Relaxed structures: P21/c TaON(11-1) on R3m KBrO3(11-20)

2 cells of TaON(11-1) on 3 of KBrO3(11-20), with [011] along [2-201]; the film is strained by +1.8% and −3.4% in the plane and +0.6% along its normal. The learned potential PET-MAD placed the film on the substrate, for up to three pairs of terminations. DFT then relaxed up to 6 Å on each side of the interface, with the rest of the substrate held and the rest of the film rigid, and the same atoms of each slab alone.

The interface (21 Br, 21 K, 48 N, 111 O and 48 Ta atoms), relaxed in r2SCAN+rVV10:
249
Lattice="-3.7367 6.2914 0 -9.2344 -6.2914 0 0 0 51.84" pbc="T T F"
O -10.828 -1.426 6.545
O -6.504 -1.426 6.545
O -2.18 -1.426 6.545
Br -11.013 -2.824 7.424
Br -6.689 -2.824 7.424
Br -6.102 3.468 7.424
O -9.496 -3.494 7.545
O -5.172 -3.494 7.545
O -4.585 2.798 7.545
K -8.721 -0.009 7.725
K -4.397 -0.009 7.725
K -0.074 -0.009 7.725
O -11.328 -2.247 8.954
O -7.005 -2.247 8.954
O -6.418 4.045 8.954
O -10.978 1.011 9.259
O -6.654 1.011 9.259
O -2.33 1.011 9.259
K -9.055 -3.283 10.526
K -8.468 3.009 10.526
K -4.144 3.009 10.526
O -9.217 -0.412 10.569
O -4.893 -0.412 10.569
Br -10.838 -0.02 10.565
Br -6.514 -0.02 10.565
Br -2.191 -0.02 10.565
O -4.306 5.88 10.569
O -11.008 0.98 11.888
O -6.684 0.98 11.888
O -2.36 0.98 11.888
O -11.301 -2.165 12.208
O -6.977 -2.165 12.208
O -6.391 4.126 12.208
O -9.505 -3.568 13.524
Br -6.811 -3.187 13.524
K -8.76 -0.144 13.524
K -4.436 -0.144 13.524
O -8.918 2.724 13.524
O -4.594 2.724 13.524
Br -6.224 3.104 13.524
Br -1.901 3.104 13.524
K -3.849 6.147 13.524
O -11.301 -2.165 14.839
O -6.977 -2.165 14.839
O -6.391 4.126 14.839
O -11.008 0.98 15.16
O -6.684 0.98 15.16
O -2.36 0.98 15.16
K -9.053 -3.29 16.475
O -9.211 -0.422 16.475
O -4.888 -0.422 16.475
Br -10.841 -0.041 16.475
Br -6.518 -0.041 16.475
Br -2.194 -0.041 16.475
K -8.466 3.002 16.475
K -4.143 3.002 16.475
O -4.301 5.87 16.475
O -11.008 0.98 17.791
O -6.684 0.98 17.791
O -2.36 0.98 17.791
O -11.301 -2.165 18.111
O -6.977 -2.165 18.111
O -6.391 4.126 18.111
O -9.505 -3.568 19.427
Br -6.811 -3.187 19.427
K -8.76 -0.144 19.427
K -4.436 -0.144 19.427
O -8.918 2.724 19.427
O -4.594 2.724 19.427
Br -6.224 3.104 19.427
Br -1.901 3.104 19.427
K -3.849 6.147 19.427
O -11.301 -2.165 20.743
O -6.977 -2.165 20.743
O -6.391 4.126 20.743
O -11.008 0.98 21.063
O -6.684 0.98 21.063
O -2.36 0.98 21.063
K -8.434 3.002 22.327
K -9.049 -3.225 22.391
O -4.921 -0.45 22.387
O -9.197 -0.344 22.391
Br -6.529 0 22.403
Br -2.194 -0.039 22.369
Br -10.807 0.065 22.442
K -4.046 3.001 22.409
O -4.305 5.89 22.371
O -2.391 0.983 23.663
O -6.611 1.081 23.665
O -10.91 1.184 23.666
O -7.45 -1.845 24.24
O -5.829 3.861 24.197
O -11.255 -2.013 24.46
O -9.471 -3.805 25.015
O -5.245 -2.926 25.026
K -0.299 -0.195 25.206
K -4.354 -0.092 25.195
K -8.733 0.515 25.409
Br -6.78 -2.578 25.552
Br -6.31 3.179 25.646
Br -10.61 -2.867 25.73
O -4.909 2.327 26.096
O -9.67 -1.626 26.526
O -2.585 -1.606 26.491
O -6.519 -1.237 26.563
N -11.894 -0.206 27.514
O -9.668 1.706 27.58
O -3.031 1.784 27.627
N -6.883 2.496 27.828
N -9.57 -3.866 27.913
N -4.567 -0.382 28.062
Ta -4.891 1.64 28.341
Ta -7.756 -4.809 28.379
O -8.311 -0.366 28.523
O -4.832 3.689 28.515
O -7.546 -2.71 28.598
Ta -9.428 -2.018 28.619
Ta -3.146 -1.873 28.579
Ta -6.286 -1.134 28.847
O -1.849 -0.3 28.754
Ta -3.613 5.171 28.933
Ta -8.265 1.641 29.018
Ta -1.762 1.647 29.079
N -4.926 -2.581 29.342
N -11.301 -2.385 29.315
N -6.333 0.776 29.587
N -8.986 -5.529 29.769
O -10.158 1.296 29.949
O -3.74 1.616 29.977
O -9.231 -2.122 30.612
O -6.536 4.201 30.566
N -6.633 -1.452 30.904
N -3.888 4.83 30.996
N -8.047 1.901 31.126
N -1.578 1.906 31.153
Ta -11.209 -2.301 31.441
Ta -4.73 -2.305 31.411
Ta -9.374 -5.803 31.728
O -4.594 -0.328 31.65
Ta -6.628 0.501 31.663
O -11.071 -0.368 31.758
Ta -9.827 1.19 31.939
O -8.112 -4.253 31.981
Ta -3.359 1.209 31.957
O -5.397 2.038 31.972
Ta -7.94 -2.308 32.209
Ta -5.223 3.982 32.217
N -8.41 -0.212 32.451
N -1.954 -0.209 32.461
N -6.035 -3.154 32.695
N -3.302 3.131 32.714
O -9.908 -2.474 33.02
O -7.159 3.817 33.02
O -9.051 -6.085 33.696
O -6.302 0.206 33.696
N -10.169 0.892 34.017
N -3.683 0.892 34.017
N -7.8 -2.059 34.261
N -5.051 4.232 34.261
Ta -8.255 0.035 34.516
Ta -1.77 0.035 34.516
Ta -6.393 -3.471 34.783
O -8.101 1.991 34.763
O -1.616 1.991 34.763
Ta -3.644 2.82 34.783
Ta -9.611 -2.753 35.015
O -11.639 -1.925 35.035
O -5.153 -1.925 35.035
Ta -6.862 3.538 35.015
Ta -11.486 0.032 35.281
Ta -5 0.032 35.281
N -8.203 -4.165 35.537
N -5.454 2.126 35.537
N -9.571 -0.825 35.781
N -3.086 -0.825 35.781
O -6.954 -0.14 36.103
O -0.468 -0.14 36.103
O -6.096 -3.75 36.778
O -3.347 2.541 36.778
N -9.963 -3.065 37.099
N -7.214 3.227 37.099
N -11.331 0.275 37.344
N -4.845 0.275 37.344
Ta -8.049 -3.921 37.599
Ta -5.3 2.37 37.599
O -7.895 -1.966 37.846
O -5.147 4.326 37.846
Ta -9.924 -1.137 37.866
Ta -3.438 -1.137 37.866
Ta -6.657 -0.418 38.097
O -8.684 0.41 38.118
O -2.198 0.41 38.118
Ta -3.908 5.873 38.097
Ta -8.531 2.367 38.364
Ta -2.046 2.367 38.364
N -11.734 -1.831 38.619
N -5.249 -1.831 38.619
N -9.365 -4.782 38.864
N -6.617 1.509 38.864
O -6.748 -4.097 39.185
O -3.999 2.195 39.185
O -9.627 -1.416 39.861
O -3.141 -1.416 39.861
N -6.986 -0.726 40.177
N -4.237 5.565 40.177
N -8.357 2.611 40.416
N -1.872 2.611 40.416
Ta -11.568 -1.584 40.67
Ta -5.082 -1.584 40.67
Ta -9.694 -5.085 40.938
O -11.387 0.358 40.888
O -4.901 0.358 40.888
Ta -6.945 1.207 40.938
O -8.463 -3.549 41.209
Ta -10.141 1.88 41.194
Ta -3.655 1.879 41.194
O -5.715 2.742 41.209
Ta -8.313 -1.583 41.426
Ta -5.565 4.709 41.426
N -8.72 0.514 41.733
N -2.235 0.514 41.733
N -6.403 -2.448 41.915
N -3.654 3.844 41.915
O -10.267 -1.814 42.315
O -3.781 -1.814 42.315
O -9.294 -5.444 42.899
O -6.545 0.848 42.899
N -10.484 1.621 43.229
N -3.999 1.621 43.229
N -8.136 -1.346 43.457
N -5.387 4.945 43.457
Ta -6.743 -2.75 43.932
Ta -8.572 0.71 43.898
Ta -2.087 0.71 43.898
Ta -3.994 3.542 43.932
Ta -9.902 -2.035 44.261
Ta -3.416 -2.035 44.261
O -8.474 2.708 44.278
O -1.989 2.708 44.278
Ta -8.166 -5.472 44.489
O -12.014 -1.322 44.501
O -5.529 -1.322 44.501
Ta -5.417 0.82 44.489
N -8.373 -3.43 44.924
N -5.624 2.861 44.924
N -9.966 -0.19 44.979
N -3.481 -0.19 44.979
O -7.179 0.626 45.272
O -0.694 0.626 45.272

The strained slab of P21/c TaON(11-1) alone (48 N, 48 O and 48 Ta atoms), relaxed in r2SCAN+rVV10:
144
Lattice="-3.7367 6.2914 0 -9.2344 -6.2914 0 0 0 30.72" pbc="T T F"
O -9.601 1.751 6.527
O -3.116 1.751 6.527
N -9.561 -3.731 6.801
N -6.812 2.561 6.801
N -11.174 -0.466 6.892
N -4.689 -0.466 6.892
Ta -7.646 -4.728 7.314
O -7.523 -2.578 7.279
Ta -4.897 1.563 7.314
O -4.774 3.714 7.279
Ta -9.612 -1.892 7.545
Ta -3.127 -1.892 7.545
O -8.321 -0.333 7.559
O -1.835 -0.333 7.559
Ta -6.316 -1.164 7.877
Ta -8.234 1.677 7.903
Ta -1.748 1.677 7.903
Ta -3.568 5.128 7.877
N -11.387 -2.565 8.333
N -4.901 -2.565 8.333
N -9.059 -5.513 8.566
N -6.31 0.778 8.566
O -10.227 1.541 8.904
O -3.741 1.541 8.904
O -9.248 -2.111 9.489
O -6.499 4.181 9.489
N -6.635 -1.468 9.874
N -3.886 4.823 9.874
N -8.057 1.879 10.074
N -1.572 1.879 10.074
Ta -11.211 -2.329 10.364
Ta -4.726 -2.33 10.364
Ta -9.385 -5.79 10.597
O -11.067 -0.355 10.585
O -4.581 -0.355 10.585
Ta -6.636 0.502 10.597
O -8.139 -4.264 10.912
Ta -9.833 1.181 10.872
Ta -3.347 1.181 10.872
O -5.39 2.027 10.912
Ta -7.955 -2.319 11.138
Ta -5.206 3.972 11.138
N -8.424 -0.235 11.38
N -1.938 -0.235 11.38
N -6.05 -3.171 11.63
N -3.301 3.121 11.63
O -9.904 -2.491 11.939
O -7.156 3.8 11.939
O -9.047 -6.101 12.615
O -6.298 0.19 12.615
N -10.165 0.876 12.936
N -3.679 0.876 12.936
N -7.796 -2.076 13.181
N -5.047 4.216 13.181
Ta -8.251 0.019 13.436
Ta -1.766 0.019 13.436
Ta -6.389 -3.488 13.703
O -8.098 1.975 13.682
O -1.612 1.975 13.682
Ta -3.641 2.804 13.703
Ta -9.607 -2.77 13.934
Ta -6.859 3.522 13.934
O -11.635 -1.941 13.955
O -5.149 -1.941 13.955
Ta -11.482 0.016 14.201
Ta -4.997 0.016 14.201
N -8.2 -4.182 14.456
N -5.451 2.11 14.456
N -9.568 -0.842 14.7
N -3.082 -0.842 14.7
O -6.95 -0.156 15.022
O -0.464 -0.156 15.022
O -6.092 -3.767 15.698
O -3.343 2.525 15.698
N -9.959 -3.081 16.019
N -7.21 3.21 16.019
N -11.327 0.259 16.263
N -4.841 0.259 16.263
Ta -8.045 -3.938 16.518
Ta -5.296 2.353 16.518
O -7.892 -1.982 16.765
Ta -9.92 -1.153 16.785
Ta -3.435 -1.153 16.785
O -5.143 4.309 16.765
Ta -6.653 -0.435 17.017
O -8.68 0.394 17.037
O -2.195 0.394 17.037
Ta -3.904 5.856 17.017
Ta -8.527 2.35 17.283
Ta -2.042 2.35 17.283
N -11.73 -1.847 17.539
N -5.245 -1.847 17.539
N -9.362 -4.799 17.783
N -6.613 1.493 17.783
O -6.744 -4.113 18.105
O -3.995 2.178 18.105
O -9.623 -1.432 18.78
O -3.138 -1.432 18.78
N -6.982 -0.742 19.096
N -4.233 5.549 19.096
N -8.354 2.595 19.335
N -1.868 2.595 19.335
Ta -11.564 -1.6 19.59
Ta -5.079 -1.6 19.59
O -11.383 0.341 19.808
O -4.898 0.341 19.808
Ta -9.69 -5.101 19.857
Ta -6.941 1.19 19.857
O -8.46 -3.566 20.128
Ta -10.137 1.863 20.113
Ta -3.652 1.863 20.113
O -5.711 2.725 20.128
Ta -8.31 -1.599 20.346
Ta -5.561 4.692 20.346
N -8.716 0.497 20.652
N -2.231 0.497 20.652
N -6.399 -2.464 20.835
N -3.65 3.827 20.835
O -10.263 -1.83 21.234
O -3.778 -1.83 21.234
O -9.29 -5.46 21.819
O -6.541 0.831 21.819
N -10.481 1.605 22.149
N -3.995 1.605 22.149
N -8.133 -1.363 22.377
N -5.384 4.929 22.377
Ta -8.568 0.694 22.818
Ta -2.083 0.694 22.818
Ta -6.739 -2.766 22.851
Ta -3.991 3.525 22.851
Ta -9.898 -2.051 23.18
Ta -3.412 -2.051 23.18
O -8.471 2.691 23.198
O -1.985 2.691 23.198
Ta -8.162 -5.488 23.408
O -12.01 -1.338 23.421
O -5.525 -1.338 23.421
Ta -5.414 0.803 23.408
N -8.369 -3.447 23.844
N -5.62 2.845 23.844
N -9.963 -0.207 23.898
N -3.477 -0.207 23.898
O -7.176 0.61 24.192
O -0.69 0.61 24.192
